Relaxed structures: amorphous SiO2/HfO2 with an oxide layer of 75% Ba and 25% Tl

Each slab has the added oxide between SiO2 below and HfO2 above. Learned potentials melted, quenched and relaxed it. DFT then relaxed only its middle, for up to 12 steps.

A slab (Ba6Hf24O103Si24Tl2), relaxed in r2SCAN:
159
Lattice="10.5 0 0 0 10.5 0 0 0 30" pbc="T T F"
O 7.549 8.555 5.385
O 10.416 8.448 5.522
O 9.002 6.321 5.566
O 5.518 10.246 5.729
O 6.22 2.295 5.917
Si 8.935 7.883 5.926
O 3.552 1.296 6.026
O 8.865 1.651 6.11
O 2.268 9.375 6.138
O 2.024 6.709 6.179
O 0.997 1.225 6.255
O 0.493 4.634 6.325
Si 5.123 1.172 6.407
O 8.237 4.099 6.376
Si 1.264 8.144 6.425
Si 6.49 9.203 6.464
Si 7.66 2.62 6.628
Si 9.44 5.14 6.595
Si 2.34 0.419 6.661
Si 1.809 5.321 7.045
Si 10.136 1.412 7.08
O 3.163 4.462 7.347
O 5.609 8.139 7.319
O 8.773 8.165 7.535
O 7.305 10.165 7.512
O 9.89 0.076 7.958
O 5.156 1.197 8.044
O 0.75 8.021 7.974
O 10.246 2.674 8.108
O 9.471 5.821 8.072
O 7.465 2.416 8.233
Si 8.641 9.618 8.237
O 2.434 0.303 8.27
O 1.423 5.681 8.598
O 5.323 3.706 8.745
Si 4.047 4.688 8.739
O 4.529 6.225 8.751
Si 0.167 6.698 8.771
Si 5.025 7.752 8.795
Si 6.013 2.256 8.942
O 3.753 8.69 9.212
Si 10.349 2.849 9.688
Si 2.872 9.998 9.677
O 6.261 7.791 9.833
O 8.391 9.44 9.812
O 3.294 4.367 10.119
O 10.215 7.11 10.233
O 1.344 2.624 10.305
O 9.845 4.295 10.26
O 9.315 1.802 10.355
O 6.184 1.919 10.477
O 1.472 9.768 10.526
Si 7.246 8.716 10.707
O 3.882 0.102 10.82
Si 2.355 3.6 11.187
O 6.352 9.797 11.435
Si 9.638 7.339 11.716
Si 10.294 4.551 11.8
O 1.376 4.779 11.834
O 8.09 7.813 11.765
Si 9.272 1.707 11.958
Si 6.308 2.203 12.071
Si 0.862 9.873 12.063
Si 4.903 10.21 12.065
O 10.14 0.432 12.332
O 3.138 2.992 12.401
O 0.122 8.413 12.399
O 9.597 5.863 12.453
O 7.791 1.623 12.558
O 9.868 3.156 12.595
O 6.261 3.702 12.552
O 5.255 1.166 12.768
Tl 4.479 5.325 12.802
O 4.557 9.195 13.24
O 1.931 10.21 13.169
Tl 2.573 8.077 14.081
Ba 3.236 1.503 14.493
Ba 7.964 3.863 14.507
O 5.418 2.903 15.501
O 3.795 5.807 15.601
Ba 6.164 8.497 15.594
O 7.648 0.37 15.88
O 9.548 5.451 15.936
O 6.559 5.647 15.987
O 4.817 0.222 16.412
O 2.182 9.448 16.414
Hf 4.824 4.535 16.548
Hf 6.363 1.51 16.672
Ba 1.451 6.055 16.712
Ba 9.933 9.904 16.902
Hf 8.146 5.884 17.141
O 7.528 3.269 17.198
O 3.042 3.585 17.206
O 8.121 7.802 17.274
Hf 3.522 9.866 17.689
O 4.947 8.433 18.142
O 0.594 1.395 18.44
O 0.457 7.95 18.435
O 0.765 4.458 18.611
O 5.426 4.727 18.571
O 6.108 1.648 18.716
Hf 1.99 2.822 18.737
O 3.368 1.106 18.76
Hf 7.14 3.458 19.124
O 8.366 5.269 19.14
O 8.723 0.001 19.182
O 2.969 9.191 19.649
O 3.166 6.592 20.027
Ba 8.316 8.181 19.954
Hf 9.981 1.102 20.09
O 8.766 2.852 20.061
Hf 1.352 8.084 20.074
Hf 4.643 8.188 20.099
Hf 4.736 1.431 20.179
O 3.387 3.211 20.168
Hf 10.067 4.57 20.16
Hf 4.353 4.983 20.281
O 0.71 2.926 20.713
O 5.765 6.531 20.706
O 0.506 9.86 20.733
O 5.528 10.001 20.66
O 5.838 3.134 20.754
O 0.376 6.394 20.755
O 4.502 1.224 22.364
O 9.753 1.223 22.355
O 4.497 4.728 22.366
O 9.749 4.731 22.356
O 4.499 8.224 22.365
O 9.75 8.223 22.355
O 1.78 1.22 22.555
O 7.027 1.222 22.556
O 1.777 4.719 22.558
O 7.024 4.723 22.561
O 1.777 8.219 22.56
O 7.026 8.222 22.561
Hf 0.667 2.968 22.84
Hf 5.914 2.971 22.849
Hf 0.664 6.47 22.843
Hf 0.667 9.968 22.84
Hf 5.915 9.973 22.849
Hf 5.912 6.473 22.851
Hf 3.249 1.218 23.947
Hf 8.503 1.221 23.941
Hf 3.248 4.718 23.95
Hf 8.502 4.722 23.943
Hf 3.249 8.218 23.95
Hf 8.503 8.22 23.944
O 4.545 2.972 24.321
O 9.797 2.974 24.31
O 4.543 6.473 24.324
O 9.796 6.474 24.317
O 4.545 9.971 24.321
O 9.797 9.971 24.312
O 2.103 2.967 24.371
O 7.358 2.971 24.371
O 2.102 6.467 24.373
O 7.355 6.472 24.374
O 2.103 9.97 24.371
O 7.357 9.973 24.372

A slab (Ba6Hf24O103Si24Tl2), relaxed in r2SCAN:
159
Lattice="10.5 0 0 0 10.5 0 0 0 30" pbc="T T F"
O 5.884 4.93 5.44
O 6.747 2.186 5.526
O 7.482 9.965 5.592
O 4.007 6.961 5.724
O 6.456 7.503 5.738
O 4.28 2.982 5.889
O 2.08 8.963 5.932
O 2.395 1.121 6.008
Si 5.82 3.424 6.095
O 1.711 3.65 6.092
O 1.597 6.34 6.061
Si 5.43 6.338 6.167
Si 7.099 0.85 6.392
Si 2.645 7.499 6.414
Si 7.484 8.54 6.404
Si 2.865 2.581 6.529
O 9.919 5.189 6.511
O 8.898 7.745 6.45
Si 1.023 4.974 6.703
Si 1.762 10.338 6.763
O 0.201 0.15 7.092
O 5.765 0.5 7.292
Si 9.241 6.435 7.341
O 8.332 1.097 7.412
O 6.34 3.605 7.636
O 5.428 6.012 7.782
O 7.943 5.783 8.032
O 2.886 7.628 8.018
O 7.07 8.876 7.952
O 3.097 2.569 8.128
Si 9.657 0.679 8.222
O 2.472 10.2 8.206
O 1.308 4.886 8.305
Si 6.574 5.019 8.419
O 10.321 6.966 8.462
Si 6.027 9.979 8.542
Si 3.154 8.936 8.94
O 10.076 2.051 9.017
O 4.735 9.194 9.07
Si 0.438 5.677 9.431
O 9.486 10.222 9.522
Si 3.241 2.978 9.672
O 6.459 0.302 9.852
O 3.722 4.506 9.93
O 6.668 4.913 10.002
O 10.179 4.373 10.163
O 4.329 1.949 10.33
Si 0.154 2.792 10.296
O 1.801 2.753 10.448
O 2.571 8.822 10.414
O 1.099 6.435 10.661
Tl 7.292 7.652 10.849
Si 5.775 1.362 10.895
O 6.888 2.547 10.97
Si 9.661 0.102 11.148
O 4.847 6.801 11.104
Si 4.197 5.376 11.278
O 10.069 1.761 11.443
Si 6.717 4.1 11.434
O 0.456 9.764 11.633
Si 1.942 9.212 11.866
O 5.189 4.274 12.031
O 8.382 10.255 11.986
Si 1.503 6.255 12.233
O 2.882 5.358 12.271
O 5.514 0.864 12.388
O 7.801 4.508 12.486
O 1.902 7.784 12.707
O 2.874 10.216 12.674
Tl 4.918 8.971 12.841
Ba 3.358 2.275 13.21
O 0.523 5.63 13.293
Ba 7.943 1.677 13.606
Ba 8.771 5.788 14.501
O 3.896 4.318 15.215
Ba 2.407 6.424 15.345
O 9.694 1.003 15.383
O 7.67 9.755 15.561
O 3.538 1.5 15.759
O 6.3 2.127 15.946
O 8.683 3.853 16.129
O 10.456 6.838 16.065
Ba 5.332 10.054 16.316
Si 8.939 10.397 16.257
Hf 4.48 3.059 16.507
Ba 1.172 1.706 16.839
O 3.39 8.377 16.871
O 10.012 9.325 16.873
Hf 7.674 2.771 17.253
Si 10.022 7.744 17.29
O 8.521 0.818 17.684
O 3.089 3.269 17.969
O 8.615 7.337 18.015
O 5.9 3.525 18.1
O 0.753 7.588 18.403
Hf 2.664 8.584 18.601
O 1.815 10.404 18.683
O 6.193 10.492 18.8
O 0.687 3.29 19.003
O 5.985 6.824 19.002
O 8.13 3.312 19.288
O 2.858 6.704 19.468
Hf 8.105 0.154 19.636
Hf 7.81 6.961 19.78
O 9.55 9.349 19.778
Hf 2.71 3.304 19.864
O 4.187 8.875 20.023
O 4.378 1.992 20.113
Hf 6.079 3.435 20.084
O 9.574 5.726 20.146
Hf 9.855 3.514 20.307
O 4.343 4.634 20.284
Hf 0.865 6.69 20.259
Hf 0.633 10.488 20.299
Hf 5.082 0.155 20.377
O 9.591 1.402 20.363
Hf 4.657 6.638 20.358
O 7.189 8.688 20.735
O 6.84 1.47 20.798
O 1.798 1.66 20.832
O 1.62 4.918 20.828
O 6.927 5.222 20.797
O 1.51 8.615 20.796
O 0.401 3.362 22.41
O 5.652 3.361 22.404
O 0.403 6.86 22.399
O 5.654 6.862 22.397
O 0.405 10.374 22.4
O 5.656 10.372 22.402
O 2.926 3.361 22.604
O 8.177 3.365 22.607
O 2.925 6.858 22.588
O 8.177 6.866 22.595
O 2.929 10.365 22.59
O 8.18 10.368 22.598
Hf 1.81 1.612 22.89
Hf 7.061 1.615 22.892
Hf 1.809 5.109 22.889
Hf 7.062 5.114 22.886
Hf 1.814 8.612 22.877
Hf 7.064 8.616 22.885
Hf 4.397 3.359 23.986
Hf 9.645 3.364 23.993
Hf 4.394 6.859 23.976
Hf 9.646 6.865 23.982
Hf 4.396 10.361 23.981
Hf 9.649 10.365 23.984
O 0.437 8.616 24.344
O 5.685 8.613 24.349
O 0.437 1.611 24.363
O 3.246 1.607 24.416
O 5.685 1.613 24.361
O 8.498 1.614 24.42
O 0.436 5.116 24.36
O 3.247 5.114 24.412
O 5.685 5.113 24.353
O 8.496 5.12 24.415
O 3.247 8.609 24.402
O 8.498 8.615 24.413

A slab (Ba6Hf24O103Si24Tl2), relaxed in r2SCAN:
159
Lattice="10.5 0 0 0 10.5 0 0 0 30" pbc="T T F"
O 0.84 8.941 5.422
O 9.098 7.178 5.665
O 5.346 7.885 5.741
O 3.725 9.862 5.685
O 8.989 4.465 5.927
O 6.382 10.398 5.876
O 1.665 0.791 5.989
O 8.192 1.866 6.082
O 4.191 5.452 6.118
O 6.791 5.821 6.142
Si 2.143 9.735 6.126
O 2.261 3.598 6.153
Si 9.937 8.491 6.201
Si 5.168 9.394 6.309
O 8.937 9.77 6.291
Si 8.383 5.905 6.411
Si 5.375 6.476 6.54
Si 7.77 0.373 6.59
Si 1.586 2.216 6.751
Si 9.028 3.075 6.779
Si 2.922 4.879 6.945
O 0.037 2.566 6.957
O 1.899 6.135 7.184
O 2.336 8.826 7.487
O 10.449 7.977 7.656
O 5.347 9.317 7.938
O 8.534 5.994 8.036
Si 1.474 7.513 7.964
O 2.355 1.893 8.138
O 5.153 6.781 8.137
O 7.542 0.557 8.185
O 8.458 3.424 8.277
O 3.437 4.273 8.376
Si 8.52 4.809 9.147
Si 5.214 8.133 9.052
Si 2.932 2.97 9.191
O 10.233 0.128 9.441
Si 8.56 0.374 9.519
O 1.424 7.243 9.523
O 9.983 4.653 9.813
O 4.155 2.371 9.972
O 6.476 7.717 9.996
O 3.988 8.479 10.038
O 7.237 4.808 10.106
O 8.142 9.519 10.242
O 1.84 3.596 10.292
O 9.187 7.124 10.352
O 2.209 10.406 10.593
O 8.441 1.476 10.729
Si 0.286 7.237 10.669
Si 7.865 8.03 10.727
Si 0.615 10.236 10.795
Si 0.613 4.441 10.919
O 4.9 0.189 11.077
Si 3.609 9.658 11.12
Si 4.798 1.819 11.35
O 0.424 8.688 11.39
O 6.205 2.655 11.478
Si 6.615 4.255 11.524
O 0.829 5.963 11.526
O 10.479 0.567 12.052
O 5.406 5.093 12.108
Si 8.918 1.04 12.247
O 0.077 3.648 12.215
O 7.703 7.913 12.329
O 7.941 4.429 12.488
O 3.396 9.065 12.592
O 3.918 1.967 12.656
O 7.969 10.428 12.905
Si 9.244 3.774 13.137
O 8.86 2.204 13.386
Tl 5.045 7.178 13.425
Si 7.905 8.951 13.617
Ba 3.457 4.15 13.702
Ba 1.283 8.391 14.194
O 1.67 5.954 14.417
Ba 4.661 0.161 14.503
O 9.511 4.498 14.534
O 9.24 8.655 14.467
O 6.575 8.838 14.49
Hf 0.594 4.998 15.73
O 2.207 0.587 15.839
O 4.69 2.515 15.799
O 2.025 3.646 15.859
Ba 7.579 3.289 16.236
Tl 8.282 7.272 16.275
Hf 2.947 2.128 16.69
O 0.141 6.743 16.656
O 4.649 9.824 17.007
O 9.954 3.666 17.076
Ba 5.059 7.179 17.64
Ba 0.222 10.422 17.71
O 6.862 4.747 18.328
O 6.719 1.776 18.421
O 1.512 2.074 18.431
O 4.142 4.921 18.417
O 1.771 8.526 18.397
O 4.086 1.859 18.487
O 1.573 5.234 18.52
O 6.66 8.972 18.517
Hf 5.401 0.085 18.561
Hf 0.419 7.009 18.665
O 9.352 8.216 18.763
Hf 0.215 3.728 18.905
Hf 5.302 3.458 18.992
O 9.646 5.548 19.354
O 9.038 0.15 19.682
O 9.085 3.188 19.922
O 3.937 10.307 19.92
Hf 7.867 5.117 20.046
O 3.883 7.11 19.965
Hf 7.912 8.861 20.007
Hf 2.677 1.705 20.118
Hf 2.936 5.284 20.067
Hf 7.888 1.622 20.151
Hf 2.685 8.738 20.164
O 3.943 3.458 20.487
O 7.108 6.948 20.473
O 1.49 0.033 20.576
O 6.601 0.015 20.602
O 1.424 3.464 20.606
O 6.606 3.476 20.607
O 1.36 6.997 20.579
O 2.604 1.724 22.241
O 7.853 1.735 22.233
O 2.606 5.23 22.239
O 7.856 5.221 22.232
O 2.602 8.726 22.24
O 7.851 8.723 22.232
O 0.079 1.729 22.427
O 5.326 1.728 22.427
O 0.081 5.229 22.432
O 5.329 5.227 22.425
O 0.076 8.728 22.427
O 5.325 8.729 22.428
Hf 1.198 3.478 22.723
Hf 6.449 3.478 22.718
Hf 1.198 6.979 22.725
Hf 6.445 6.978 22.715
Hf 1.196 10.478 22.723
Hf 6.442 10.478 22.715
Hf 3.864 1.726 23.823
Hf 9.111 1.727 23.817
Hf 3.866 5.226 23.821
Hf 9.111 5.225 23.819
Hf 3.861 8.726 23.824
Hf 9.109 8.726 23.816
O 2.575 3.479 24.193
O 5.017 3.477 24.245
O 7.822 3.48 24.194
O 10.264 3.476 24.247
O 2.572 6.979 24.196
O 5.015 6.976 24.244
O 7.82 6.975 24.184
O 10.261 6.979 24.248
O 2.57 10.476 24.195
O 5.012 10.478 24.247
O 7.819 10.479 24.181
O 10.259 10.477 24.245

A slab (Ba6Hf24O103Si24Tl2), relaxed in r2SCAN:
159
Lattice="10.5 0 0 0 10.5 0 0 0 30" pbc="T T F"
O 9.739 0.756 5.416
O 1.187 9.284 5.545
O 9.006 8.667 5.744
O 8.738 3.546 5.843
O 8.251 6.157 5.827
Si 10.173 9.781 6.002
O 3.973 8.956 6.145
O 2.245 6.961 6.202
O 6.047 0.08 6.261
Si 9.345 2.083 6.326
O 5.645 2.652 6.352
O 3.972 4.904 6.352
O 6.487 8.022 6.414
Si 2.411 8.58 6.417
Si 8.047 7.609 6.541
Si 8.325 4.835 6.764
Si 5.438 9.182 6.82
O 3.032 2.526 6.87
O 0.265 2.458 6.992
Si 4.377 3.445 6.984
Si 6.451 1.424 7.064
Si 2.793 5.747 7.131
O 8.058 1.578 7.187
Si 1.647 2.975 7.625
O 1.712 4.614 7.603
O 6.914 4.845 7.611
O 10.213 9.863 7.623
O 9.506 5.06 7.877
O 2.159 9.079 7.953
O 8.411 7.379 8.15
O 3.34 6.514 8.443
O 4.755 3.789 8.544
O 0.404 7.352 8.546
O 5.422 9.258 8.463
O 5.941 1.275 8.597
Si 0.667 8.96 8.567
Si 9.608 6.411 8.775
Si 6.05 4.673 8.992
O 1.731 2.239 9.054
Si 5.216 0.086 9.415
O 3.706 0.612 9.661
O 5.511 6.005 9.759
O 7.076 3.848 9.943
Si 3.911 6.388 9.958
O 0.295 9.438 10.033
Si 2.613 1.635 10.262
O 9.536 6.121 10.346
O 3.638 7.748 10.808
O 3.251 5.276 10.89
O 5.889 10.339 10.863
O 8.774 2.03 11.205
O 3.154 2.792 11.212
O 1.64 0.818 11.253
Si 7.754 3.297 11.29
O 0.887 4.252 11.265
Si 0.783 10.01 11.441
Si 10.097 5.158 11.624
Si 2.476 4.163 11.801
O 8.681 4.423 11.966
O 1.472 8.771 12.206
O 9.915 10.378 12.239
O 6.559 2.954 12.313
Si 3.052 8.277 12.261
O 3.765 9.729 12.387
Si 5.354 10.012 12.37
Si 9.323 1.389 12.626
Ba 8.604 7.979 12.655
O 10.346 6.183 12.832
O 6.159 8.831 13.051
O 5.351 0.854 13.337
O 7.913 1.012 13.424
O 2.678 4.32 13.358
Si 6.544 1.922 13.574
O 10.263 2.132 13.624
Tl 4.733 5.576 13.634
O 3.215 7.419 13.59
O 6.388 2.595 14.999
Tl 0.245 5.714 14.985
O 9.824 8.043 15.044
Ba 1.54 9.158 15.463
Ba 5.376 9.224 15.577
Ba 3.913 2.636 15.935
Ba 8.855 2.031 15.955
O 7.11 7.551 16.049
O 3.442 0.279 16.492
Hf 8.69 8.61 16.57
O 7.361 10.321 16.572
O 10.177 10.308 16.663
Ba 7.027 5.473 17.438
O 9.206 6.966 17.934
O 4.732 4.297 18.005
O 5.274 1.531 18.185
O 9.045 4.092 18.158
O 1.683 6.642 18.223
O 1.658 1.411 18.291
O 1.641 4.107 18.332
O 1.764 9.38 18.329
O 5.189 9.391 18.331
O 8.689 1.416 18.395
Hf 3.436 0.25 18.537
Hf 10.472 0.204 18.637
Hf 6.951 0.253 18.595
O 8.664 9.385 18.571
Hf 10.489 5.471 18.679
Hf 3.225 5.307 18.758
O 6.887 7.053 19.54
Hf 5.294 2.89 19.8
Hf 8.66 2.894 19.839
O 3.681 6.975 19.756
Hf 1.734 8.085 19.834
Hf 1.631 2.722 19.882
Hf 8.701 7.928 19.895
Hf 5.305 8.206 19.942
O 3.492 1.76 19.986
O 6.889 1.695 20.093
O 10.427 1.694 20.142
O 6.913 4.178 20.225
O 10.467 6.866 20.169
O 10.451 4.23 20.34
O 0.043 9.4 20.292
O 3.428 9.47 20.312
O 3.404 4.244 20.372
O 6.913 9.511 20.361
O 1.705 3.058 21.988
O 5.193 3.055 21.991
O 8.68 3.057 21.986
O 1.715 8.31 21.981
O 5.205 8.307 21.986
O 8.695 8.308 21.984
O 1.7 0.337 22.175
O 5.199 0.337 22.184
O 8.696 0.336 22.177
O 1.703 5.584 22.185
O 5.199 5.586 22.19
O 8.697 5.583 22.184
Hf 3.451 4.472 22.477
Hf 6.945 4.471 22.475
Hf 10.448 4.477 22.468
Hf 3.451 9.722 22.465
Hf 6.947 9.722 22.468
Hf 10.449 9.726 22.461
Hf 1.697 1.808 23.57
Hf 5.195 1.809 23.577
Hf 8.692 1.809 23.569
Hf 1.706 7.063 23.569
Hf 5.203 7.062 23.576
Hf 8.701 7.06 23.57
O 10.439 3.107 23.936
O 3.456 8.359 23.945
O 6.952 8.358 23.947
O 10.456 8.361 23.933
O 3.442 0.662 23.992
O 6.948 0.662 23.994
O 10.446 0.668 23.987
O 3.445 3.105 23.954
O 6.938 3.106 23.952
O 3.45 5.917 24.001
O 6.954 5.915 23.998
O 10.452 5.921 23.993

A slab (Ba6Hf24O103Si24Tl2), relaxed in r2SCAN:
159
Lattice="10.5 0 0 0 10.5 0 0 0 29" pbc="T T F"
O 8.508 2.124 5.118
O 8 7.351 5.128
O 0.157 7.94 5.085
O 2.84 7.321 5.168
O 0.565 1.267 5.272
O 5.411 6.386 5.333
O 2.162 9.77 5.282
O 5.884 2.443 5.357
O 3.276 1.653 5.489
O 7.429 4.682 5.486
O 9.048 9.944 5.483
Si 1.643 8.293 5.665
Si 9.2 8.319 5.734
Si 9.534 1 5.751
Si 7.337 3.072 5.791
Si 6.974 6.236 5.804
Si 1.981 0.748 5.897
Si 3.934 6.487 6.027
Si 4.66 1.943 6.307
O 3.195 5.057 6.252
O 4.979 0.571 7.123
O 9.196 7.953 7.337
O 1.437 8.235 7.262
O 9.583 1.3 7.354
O 7.467 2.858 7.399
O 4.41 3.12 7.396
O 7.012 6.582 7.405
O 1.915 0.639 7.543
Si 3.121 4.091 7.54
O 4.149 7.168 7.469
O 1.792 3.168 7.672
O 7.395 0.229 7.969
Si 8.22 1.629 8.157
Si 5.835 0.018 8.376
Si 8.152 7.243 8.366
O 5.394 9.039 8.529
Si 1.863 1.843 8.634
Si 4.308 7.917 8.912
Si 1.439 8.284 8.89
O 3.298 4.62 9.084
O 8.847 6.021 9.114
O 2.942 8.774 9.255
Ba 6.077 4.842 9.413
O 7.448 8.067 9.522
O 0.227 9.235 9.476
O 3.172 2.062 9.577
O 5.727 0.933 9.732
O 0.658 1.794 9.678
O 8.513 1.941 9.691
O 10.338 4.249 9.823
O 1.251 6.908 9.758
O 4.816 6.982 10.053
Si 3.322 3.511 10.381
Si 9.213 5.224 10.5
Si 0.489 3.072 10.665
Si 10.189 9.261 11.021
O 7.925 4.544 11.107
Si 8.892 1.549 11.24
O 4.617 3.795 11.209
Si 7.256 8.2 11.153
Si 6.076 0.624 11.294
O 1.921 3.515 11.276
O 9.877 0.278 11.434
Si 1.046 6.809 11.412
O 6.354 9.538 11.388
O 8.821 8.561 11.499
O 10.065 6.09 11.601
O 9.922 2.684 11.834
O 7.433 1.36 11.877
O 0.797 8.416 11.876
O 4.862 1.117 12.198
O 6.833 7.089 12.186
O 2.131 6.111 12.306
Tl 3.921 8.087 12.371
Ba 6.174 4.835 13.243
Si 4.718 1.209 13.834
Ba 1.452 4.264 14.096
Ba 8.892 7.692 14.2
O 3.566 2.225 14.307
O 4.49 10.153 14.268
Tl 1.057 0.165 14.426
O 6.154 1.692 14.498
O 9.42 1.312 14.609
O 4.672 7.234 14.823
O 0.326 6.303 14.986
O 7.818 5.561 15.085
O 7.273 9.635 15.476
Hf 7.845 1.112 15.562
Hf 5.399 8.968 15.578
O 5.334 4.76 16.247
O 0.257 8.979 16.164
Hf 4.075 6.3 16.519
O 2.28 5.315 16.617
Hf 0.771 6.927 16.709
Ba 4.393 2.449 16.784
O 7.397 2.708 16.776
Hf 7.375 4.78 16.755
O 2.609 7.899 16.925
O 4.604 10.137 16.962
O 5.45 7.64 17.309
O 9.264 7.487 17.4
O 1.963 2.89 17.625
O 9.176 4.456 17.64
O 8.856 0.696 17.722
Hf 10.013 9.528 17.887
Hf 3.148 9.459 18.155
O 1.288 10.454 18.275
Hf 8.987 2.708 18.512
O 3.963 5.787 18.601
O 7.192 5.834 18.577
Hf 2.2 4.702 18.681
O 0.566 5.95 18.665
O 3.695 0.73 19.004
Ba 6.301 0.46 19.114
Hf 2.004 1.715 19.236
Hf 9.1 6.657 19.18
Hf 5.611 6.95 19.216
O 7.385 2.894 19.527
O 4.042 8.415 19.539
O 10.352 8.385 19.491
O 0.251 2.908 19.559
O 3.385 3.277 19.593
O 7.282 8.182 19.567
O 2.001 4.714 21.176
O 5.498 4.72 21.173
O 8.999 4.714 21.171
O 2.002 9.962 21.175
O 5.499 9.969 21.171
O 8.996 9.965 21.172
O 1.999 2.185 21.367
O 5.498 2.192 21.365
O 9 2.188 21.367
O 1.999 7.435 21.369
O 5.499 7.442 21.372
O 8.999 7.437 21.362
Hf 0.25 3.302 21.657
Hf 3.748 3.305 21.657
Hf 7.249 3.306 21.654
Hf 0.249 8.551 21.654
Hf 3.747 8.554 21.659
Hf 7.25 8.556 21.655
Hf 1.998 0.715 22.759
Hf 5.498 0.719 22.755
Hf 8.997 0.717 22.757
Hf 1.998 5.965 22.76
Hf 5.498 5.969 22.76
Hf 8.998 5.968 22.754
O 0.249 4.672 23.128
O 3.75 4.673 23.131
O 7.249 4.674 23.128
O 0.247 9.921 23.125
O 3.75 9.923 23.132
O 7.249 9.924 23.13
O 0.248 1.863 23.186
O 3.748 1.865 23.183
O 7.247 1.866 23.18
O 0.246 7.114 23.183
O 3.746 7.114 23.187
O 7.252 7.116 23.182

A slab (Ba6Hf24O103Si24Tl2), relaxed in r2SCAN:
159
Lattice="10.5 0 0 0 10.5 0 0 0 30" pbc="T T F"
O 2.934 7.616 5.251
O 2.021 5.082 5.405
O 2.283 10.496 5.62
O 10.009 3.853 5.77
O 4.697 5.555 5.809
Si 3.159 6.142 5.935
O 1.854 2.555 6.025
O 7.084 4.106 6.026
Si 2.674 8.983 6.133
Si 1.091 3.98 6.203
O 6.705 0.15 6.384
Si 2.622 1.268 6.603
O 4.266 1.364 6.591
Si 8.585 3.684 6.617
O 9.384 10.019 6.58
Si 6.032 5.204 6.699
O 4.204 9.258 6.711
Si 5.177 0.056 6.99
O 8.49 2.088 6.96
O 6.965 6.523 6.953
O 1.292 8.655 6.965
Si 8.154 0.487 7.111
O 9.471 7.399 7.183
Si 10.236 8.835 7.376
O 2.877 6.383 7.522
O 1.141 4.42 7.77
O 8.774 4.814 7.797
Si 8.352 6.4 7.815
O 2.164 1.002 8.163
O 5.543 4.683 8.173
Si 2.068 5.465 8.586
O 5.476 10.496 8.553
O 8.065 0.122 8.689
O 10.206 9.215 8.957
O 3.181 4.574 9.345
O 7.928 6.793 9.296
O 4.271 2.107 9.464
Si 4.751 5.09 9.546
Si 2.774 1.421 9.607
O 1.262 6.373 9.664
Si 9.088 10.027 9.849
Si 4.987 0.702 9.902
O 4.718 6.598 9.981
O 3.481 0.059 10.287
Tl 8.509 2.942 10.388
O 1.823 2.18 10.611
O 9.522 0.785 10.705
O 5.414 4.133 10.73
Si 8.248 7.269 10.794
O 8.349 8.885 10.789
Si 0.595 5.948 11.104
O 5.975 0.691 11.168
O 0.68 4.342 11.229
O 9.591 6.456 11.17
Ba 3.381 8.181 11.277
O 7.143 6.714 11.815
Si 1.745 3.257 11.854
O 0.764 9.089 11.904
O 3.171 4.007 12.18
Si 4.796 3.96 12.207
O 1.387 6.594 12.354
Si 5.897 1.043 12.808
O 5.162 2.514 12.875
O 5.372 5.175 13.131
Si 0.81 8.016 13.072
Ba 10.096 0.527 13.177
O 1.211 2.568 13.165
Si 6.286 6.541 13.17
O 5.291 7.849 13.225
O 7.302 1.06 13.533
O 4.916 10.415 13.512
O 9.992 7.787 13.927
O 2.147 8.469 13.941
Tl 9.203 4.543 13.972
Si 5.355 9.053 14.369
O 7.186 6.521 14.488
O 6.829 9.223 14.959
O 8.563 2.557 15.44
Ba 2.667 2.731 15.391
Hf 8.567 7.839 15.515
Si 2.622 8.369 15.505
O 4.251 8.627 15.471
O 9.236 9.824 15.468
Hf 7.637 0.731 15.719
O 9.38 5.975 15.912
O 2.162 6.932 16.047
O 0.716 1.447 16.314
O 2.034 9.597 16.36
O 0.726 4.151 16.523
O 6.169 0.908 16.905
Ba 6.377 5.26 16.894
Hf 9.8 2.761 17.024
O 4.02 4.152 16.969
Hf 0.6 6.082 17.011
Hf 0.152 10.146 17.03
O 10.18 8.063 17.246
O 7.592 7.707 17.288
O 8.957 0.857 17.43
O 8.026 3.608 18.013
Hf 3.34 4.426 18.734
O 1.986 5.873 18.68
Ba 3.405 0.135 18.798
O 9.974 5.848 18.795
Hf 8.838 7.668 18.857
O 0.855 10.198 18.889
O 2.55 2.583 19.061
O 10.201 2.92 19.097
Ba 7.375 1.021 19.279
O 4.975 5.418 19.304
Hf 8.765 4.427 19.651
O 7.586 6.229 19.706
O 8.784 9.404 19.75
O 5.917 8.573 20.317
O 0.096 7.783 20.438
Hf 1.079 2.679 20.541
Hf 1.253 6.211 20.594
Hf 5.8 6.57 20.693
Hf 0.164 9.833 20.748
O 2.355 4.329 20.892
O 4.557 0.662 21.095
O 1.8 0.829 21.053
O 7.423 3.635 21.085
O 2.945 7.292 21.052
O 9.543 0.957 21.22
O 10.089 4.393 21.239
O 4.905 4.842 21.981
Hf 5.681 9.72 21.954
Hf 5.804 2.963 22.143
O 6.734 1.167 22.221
O 7.25 6.145 22.28
O 5.249 7.569 22.546
O 1.722 9.377 22.545
O 1.357 2.733 22.67
O 1.576 5.993 22.685
O 9.733 9.352 22.668
Hf 2.933 0.741 22.807
Hf 8.572 4.421 22.924
O 9.618 6.211 22.922
Hf 8.539 0.598 22.959
O 3.981 2.559 22.959
Hf 2.876 4.354 22.984
Hf 3.164 7.778 22.993
O 9.227 2.517 23.164
O 4.16 9.701 23.231
Hf 8.235 7.72 23.33
O 7.232 9.514 23.328
O 6.663 3.933 23.704
Hf 5.79 5.797 23.783
O 3.794 5.944 24.045
Hf 0.54 9.45 24.258
Hf 0.364 2.566 24.364
Hf 0.479 6.104 24.383
O 1.752 0.782 24.47
O 1.833 7.829 24.623
O 9.748 0.6 24.652
O 1.745 4.208 24.693
O 9.769 4.391 24.705
O 7.065 6.924 24.735
O 9.806 7.861 24.808
